Relaxed structures: Pnma Ca2SiO4(010) on R-3m RbYS2(10-14)

2 cells of Ca2SiO4(010) on 3 of RbYS2(10-14), with [001] along [3-2-1-1]; the film is strained by −0.9% and −3.4% in the plane and +2.1% along its normal. The learned potential PET-MAD placed the film on the substrate, for up to three pairs of terminations. DFT then relaxed up to 6 Å on each side of the interface, with the rest of the substrate held and the rest of the film rigid, and the same atoms of each slab alone.

The interface (48 Ca, 96 O, 21 Rb, 42 S, 24 Si and 21 Y atoms), relaxed in r2SCAN+rVV10:
252
Lattice="4.0475 8.9362 0 -8.095 8.9362 0 0 0 53.76" pbc="T T F"
Rb -4.042 6.787 6.654
Rb 0.006 6.787 6.654
S -6.069 9.468 6.696
S -2.022 9.468 6.696
S 2.026 9.468 6.696
Rb -4.042 15.723 6.654
Y 0 2.256 7.13
S -2.022 4.167 7.119
Y -4.048 11.192 7.13
Y 0 11.192 7.13
S -6.07 13.103 7.119
S -2.022 13.103 7.119
S 0 2.355 9.769
S -4.047 11.291 9.769
S 0 11.291 9.769
Y -2.024 4.265 9.878
Rb -6.069 8.656 9.871
Rb -2.022 8.656 9.871
Rb 2.026 8.656 9.871
Y -6.072 13.201 9.878
Y -2.024 13.201 9.878
S -4.048 6.103 10.092
S 0 6.103 10.092
S -4.048 15.039 10.092
S -2.024 4.202 12.659
S -6.071 13.138 12.659
S -2.024 13.138 12.659
Rb 0 1.603 12.883
Y -4.047 6.071 12.883
Y 0 6.071 12.883
Rb -4.047 10.54 12.883
Rb 0 10.54 12.883
Y -4.048 15.008 12.883
S -6.071 7.941 13.107
S -2.024 7.941 13.107
S 2.024 7.941 13.107
S -4.048 6.035 15.647
S 0 6.035 15.647
S -4.047 14.971 15.647
Rb -2.024 3.437 15.87
Y -6.071 7.905 15.87
Y -2.024 7.905 15.87
Y 2.024 7.905 15.87
Rb -6.071 12.373 15.87
Rb -2.024 12.373 15.87
S 0 0.838 16.094
S -4.047 9.774 16.094
S 0 9.774 16.094
S -6.071 7.868 18.634
S -2.024 7.868 18.634
S 2.024 7.868 18.634
Y 0 0.802 18.858
Rb -4.048 5.27 18.858
Rb 0 5.27 18.858
Y -4.047 9.738 18.858
Y 0 9.738 18.858
Rb -4.047 14.206 18.858
S -2.024 2.671 19.082
S -6.071 11.607 19.082
S -2.024 11.607 19.082
S 0.042 0.759 21.592
Rb 2.074 7.125 21.648
S -0.031 9.672 21.638
S -4.058 9.692 21.664
Y -2.068 2.554 21.847
S -0.044 4.494 21.787
Y -6.007 11.547 21.807
Rb -2.116 7.123 21.942
Rb -5.995 7.025 21.994
Y -2.046 11.609 21.953
S -4.059 13.45 22.134
S -4.003 4.423 22.262
Y -0.014 4.684 24.307
S -6.179 11.675 24.619
S -1.767 2.505 24.652
S 1.954 6.484 24.653
Rb -7.81 8.717 24.651
S -2.179 11.541 24.69
Rb -0.293 9.099 24.857
Y -4.095 13.473 25.065
Y 0.036 13.197 25.255
S -1.904 6.111 25.372
Rb -4.047 8.758 25.523
S -1.993 15.091 25.476
Ca 0.23 2.449 26.752
Ca 1.385 7.352 27.072
O 0.375 12.379 27.244
O -4.793 13.735 27.191
O -7 9.39 27.303
O -0.642 8.182 27.697
O -3.494 8.737 28.241
O -1.023 1.549 28.398
O 1.036 5.7 28.407
O 3.236 7.829 28.418
Ca -3.152 14.973 28.434
Si 0.029 0.28 28.53
O -6.499 12.088 28.47
Si -5.806 13.561 28.464
O -3.45 5.697 28.619
Ca -1.277 5.967 28.634
Si -1.895 8.786 28.645
Si -0.149 13.219 28.565
O -1.756 13.363 28.569
Ca -5.207 10.181 28.742
Ca 0.699 10.462 28.71
O -1.491 10.302 28.861
O -4.957 13.985 29.795
O -7.184 9.481 29.882
O 0.228 12.302 29.894
O -1.817 7.776 29.96
Ca -4.055 7.222 30.081
Ca -0.008 2.718 30.194
Ca 2.021 7.079 30.248
Ca -2.164 11.857 30.162
O -1.041 4.78 30.613
O 1.004 9.206 30.616
O -4.369 11.058 30.641
O -2.316 15.579 30.607
O -1.402 2.021 31.911
O 0.994 3.848 31.922
Ca -2.905 3.937 31.934
Si -0.125 5.064 31.94
O -4.265 5.738 31.896
O 0.603 6.505 31.937
O 3.016 8.278 31.941
O -4.498 8.701 31.904
Si 1.916 9.512 31.936
Si -3.876 10.192 31.946
O -2.24 10.214 31.929
Si -1.864 14.696 31.917
Ca -0.87 8.427 31.958
Ca -6.878 8.518 31.996
Ca -4.848 12.994 31.985
O -2.504 13.214 31.977
O -1.06 4.807 33.257
O 0.964 9.275 33.257
O -4.302 11.075 33.259
O -2.278 15.544 33.259
Ca -0.003 2.74 33.654
Ca -4.054 7.21 33.655
Ca 2.02 7.208 33.654
Ca -2.03 11.678 33.655
O -1.778 7.809 34.049
O 0.246 12.277 34.049
O -7.04 9.607 34.054
O -5.017 14.075 34.054
Si 0.128 0.389 35.377
O -1.008 1.586 35.375
O 1.44 3.409 35.376
Si 2.151 4.857 35.377
O -3.625 5.707 35.374
Ca -1.235 5.873 35.374
O 1.016 6.054 35.375
O 3.463 7.877 35.376
O -3.845 8.699 35.375
Si -2.198 8.675 35.375
O -1.601 10.175 35.374
Ca 0.789 10.341 35.374
Ca -5.219 10.484 35.377
Si -0.174 13.143 35.375
O -1.821 13.167 35.375
Ca -3.195 14.952 35.377
O -1.778 7.811 36.703
O -7.045 9.61 36.702
O 0.245 12.279 36.703
O -5.022 14.078 36.702
Ca -0.008 2.741 37.096
Ca -4.051 7.21 37.097
Ca 2.016 7.209 37.096
Ca -2.027 11.678 37.097
O -1.063 4.81 37.494
O 0.961 9.278 37.494
O -4.299 11.076 37.491
O -2.276 15.545 37.491
O -1.447 2.068 38.819
Ca -2.883 3.931 38.819
O 0.998 3.89 38.816
Si -0.136 5.089 38.818
O -4.256 5.719 38.819
O 0.577 6.536 38.819
Ca -0.86 8.399 38.819
O 3.022 8.358 38.816
Ca -6.87 8.545 38.819
O -4.479 8.712 38.818
Si 1.888 9.557 38.818
Si -3.879 10.211 38.818
O -2.232 10.187 38.819
Ca -4.846 13.013 38.819
O -2.455 13.18 38.818
Si -1.855 14.679 38.818
O -1.06 4.807 40.142
O 0.964 9.275 40.142
O -4.302 11.075 40.144
O -2.278 15.544 40.144
Ca -0.003 2.74 40.539
Ca -4.054 7.21 40.54
Ca 2.02 7.208 40.539
Ca -2.03 11.678 40.54
O -1.778 7.809 40.934
O -7.04 9.607 40.939
O 0.246 12.277 40.934
O -5.017 14.075 40.939
O -3.881 8.732 42.219
Si -2.231 8.678 42.233
Ca -5.255 10.503 42.22
Si -0.207 13.146 42.233
O -1.857 13.201 42.219
Ca -3.231 14.971 42.22
Si 0.137 0.407 42.286
O -0.929 1.65 42.32
O 1.443 3.428 42.257
Si 2.16 4.875 42.286
O -3.639 5.702 42.274
Ca -1.168 5.873 42.252
O 1.095 6.118 42.32
O 3.467 7.896 42.257
O -1.615 10.17 42.274
Ca 0.855 10.341 42.252
O -1.892 7.752 43.53
O 0.132 12.22 43.53
O -6.981 9.513 43.602
O -4.957 13.981 43.602
Ca -4.18 7.24 43.903
Ca -2.156 11.708 43.903
Ca 0.193 2.775 44.162
O -0.915 4.797 44.248
Ca 2.217 7.243 44.162
O 1.109 9.265 44.248
O -4.44 11 44.47
O -2.416 15.468 44.47
Ca -2.705 3.963 45.292
Ca -0.681 8.432 45.292
O -1.425 2.222 45.52
O -4.277 5.536 45.502
O 0.599 6.69 45.52
O -2.253 10.004 45.502
Si -0.207 5.318 45.682
Ca -6.981 8.421 45.739
Si 1.817 9.786 45.682
Si -3.881 10.113 45.737
Ca -4.957 12.889 45.739
Si -1.858 14.581 45.737
O -4.473 8.597 45.821
O -2.449 13.065 45.821
O 0.902 4.138 45.974
O 2.926 8.606 45.974
O -1.575 5.658 46.604
O 0.449 10.126 46.604
Ca -3.644 6.828 47.106
O -3.999 11.003 47.081
Ca -1.62 11.296 47.106
O -1.975 15.471 47.081

The strained slab of Pnma Ca2SiO4(010) alone (48 Ca, 96 O and 24 Si atoms), relaxed in r2SCAN+rVV10:
168
Lattice="4.0475 8.9362 0 -8.095 8.9362 0 0 0 33.6" pbc="T T F"
Ca -0.567 2.767 6.782
Ca 1.453 7.237 6.784
O -7.318 9.759 6.811
O -5.3 14.229 6.809
O -2.84 3.506 7.296
O -0.819 7.971 7.294
O -3.591 8.818 7.931
O -1.568 13.284 7.929
O 1.307 3.346 8.08
O 3.334 7.813 8.08
Si 0.045 0.318 8.163
Si 2.066 4.787 8.162
Si -1.97 8.767 8.229
Ca -5.249 10.324 8.17
Si 0.052 13.237 8.229
Ca -3.225 14.791 8.169
O -1.109 1.469 8.41
O -3.491 5.808 8.396
O 0.914 5.939 8.414
O -1.462 10.273 8.398
Ca -1.331 6.011 8.581
Ca 0.695 10.482 8.585
O -6.999 9.424 9.418
O -4.975 13.89 9.416
Ca -4.165 7.376 9.741
O -1.9 7.885 9.659
Ca -2.142 11.842 9.74
O 0.123 12.356 9.66
Ca 0.096 2.655 9.996
Ca 2.123 7.123 9.997
O -4.408 11.048 10.295
O -2.386 15.516 10.295
O -1.026 4.697 10.371
O 0.999 9.164 10.37
O -1.407 2.03 11.632
Ca -2.919 3.965 11.646
O -4.271 5.782 11.583
O 0.618 6.497 11.633
Ca -0.895 8.432 11.646
O -4.506 8.72 11.646
Si -3.885 10.212 11.617
O -2.247 10.249 11.583
O -2.483 13.188 11.645
Si -1.862 14.68 11.617
O 1.034 3.851 11.678
Si -0.102 5.052 11.667
O 3.059 8.319 11.68
Ca -6.842 8.516 11.685
Si 1.922 9.52 11.668
Ca -4.819 12.983 11.685
O -1.06 4.802 12.963
O 0.964 9.27 12.963
O -4.302 11.071 12.965
O -2.278 15.539 12.965
Ca -0.004 2.735 13.36
Ca -4.054 7.206 13.361
Ca 2.02 7.203 13.36
Ca -2.03 11.674 13.361
O -1.778 7.805 13.755
O -7.041 9.602 13.76
O 0.246 12.273 13.755
O -5.017 14.07 13.76
Si 0.127 0.385 15.083
O -1.008 1.581 15.081
O 1.439 3.405 15.082
Si 2.151 4.853 15.083
O -3.625 5.703 15.08
Ca -1.235 5.869 15.08
O 1.016 6.05 15.081
O 3.463 7.873 15.082
O -3.845 8.694 15.081
Si -2.198 8.671 15.081
O -1.602 10.171 15.08
Ca 0.788 10.337 15.08
Ca -5.219 10.479 15.083
Si -0.175 13.139 15.081
O -1.821 13.162 15.081
Ca -3.196 14.947 15.083
O -1.779 7.806 16.409
O -7.046 9.605 16.408
O 0.245 12.274 16.409
O -5.022 14.074 16.408
Ca -0.008 2.736 16.802
Ca -4.051 7.205 16.803
Ca 2.016 7.204 16.802
Ca -2.028 11.674 16.803
O -1.063 4.806 17.2
O 0.961 9.274 17.2
O -4.3 11.072 17.197
O -2.276 15.54 17.197
O -1.447 2.064 18.525
Ca -2.884 3.926 18.525
O 0.998 3.886 18.522
Si -0.136 5.084 18.524
O -4.257 5.714 18.525
O 0.576 6.532 18.525
Ca -0.86 8.394 18.525
O 3.022 8.354 18.522
Ca -6.87 8.54 18.525
O -4.479 8.707 18.524
Si 1.888 9.552 18.524
Si -3.879 10.206 18.524
O -2.233 10.182 18.525
Ca -4.846 13.008 18.525
O -2.456 13.175 18.524
Si -1.855 14.674 18.524
O -1.06 4.802 19.848
O 0.964 9.27 19.848
O -4.302 11.071 19.851
O -2.278 15.539 19.851
Ca -0.004 2.735 20.245
Ca -4.054 7.206 20.246
Ca 2.02 7.203 20.245
Ca -2.03 11.674 20.246
O -1.778 7.805 20.64
O -7.041 9.602 20.645
O 0.246 12.273 20.64
O -5.017 14.07 20.645
O -3.881 8.728 21.925
Si -2.231 8.674 21.939
Ca -5.255 10.499 21.926
Si -0.207 13.142 21.939
O -1.857 13.196 21.925
Ca -3.231 14.967 21.926
Si 0.136 0.403 21.993
O -0.929 1.646 22.026
O 1.443 3.424 21.963
Si 2.16 4.871 21.993
O -3.639 5.697 21.98
Ca -1.169 5.868 21.958
O 1.094 6.114 22.026
O 3.467 7.892 21.963
O -1.616 10.165 21.98
Ca 0.855 10.336 21.958
O -1.892 7.747 23.236
O 0.132 12.216 23.236
O -6.981 9.508 23.308
O -4.958 13.976 23.308
Ca -4.18 7.235 23.609
Ca -2.156 11.703 23.609
Ca 0.193 2.77 23.868
Ca 2.217 7.238 23.868
O -0.915 4.792 23.954
O 1.108 9.26 23.954
O -4.44 10.995 24.176
O -2.416 15.464 24.176
Ca -2.705 3.959 24.999
Ca -0.682 8.427 24.999
O -1.425 2.217 25.226
O -4.277 5.531 25.208
O 0.598 6.685 25.226
O -2.253 9.999 25.208
Si -0.207 5.313 25.388
Ca -6.981 8.416 25.445
Si 1.817 9.781 25.388
Si -3.881 10.108 25.443
Ca -4.957 12.884 25.445
Si -1.858 14.576 25.443
O -4.473 8.592 25.527
O -2.449 13.06 25.527
O 0.902 4.133 25.68
O 2.925 8.602 25.68
O -1.575 5.653 26.31
O 0.449 10.121 26.31
Ca -3.644 6.824 26.812
O -3.999 10.999 26.788
Ca -1.621 11.292 26.812
O -1.975 15.467 26.788
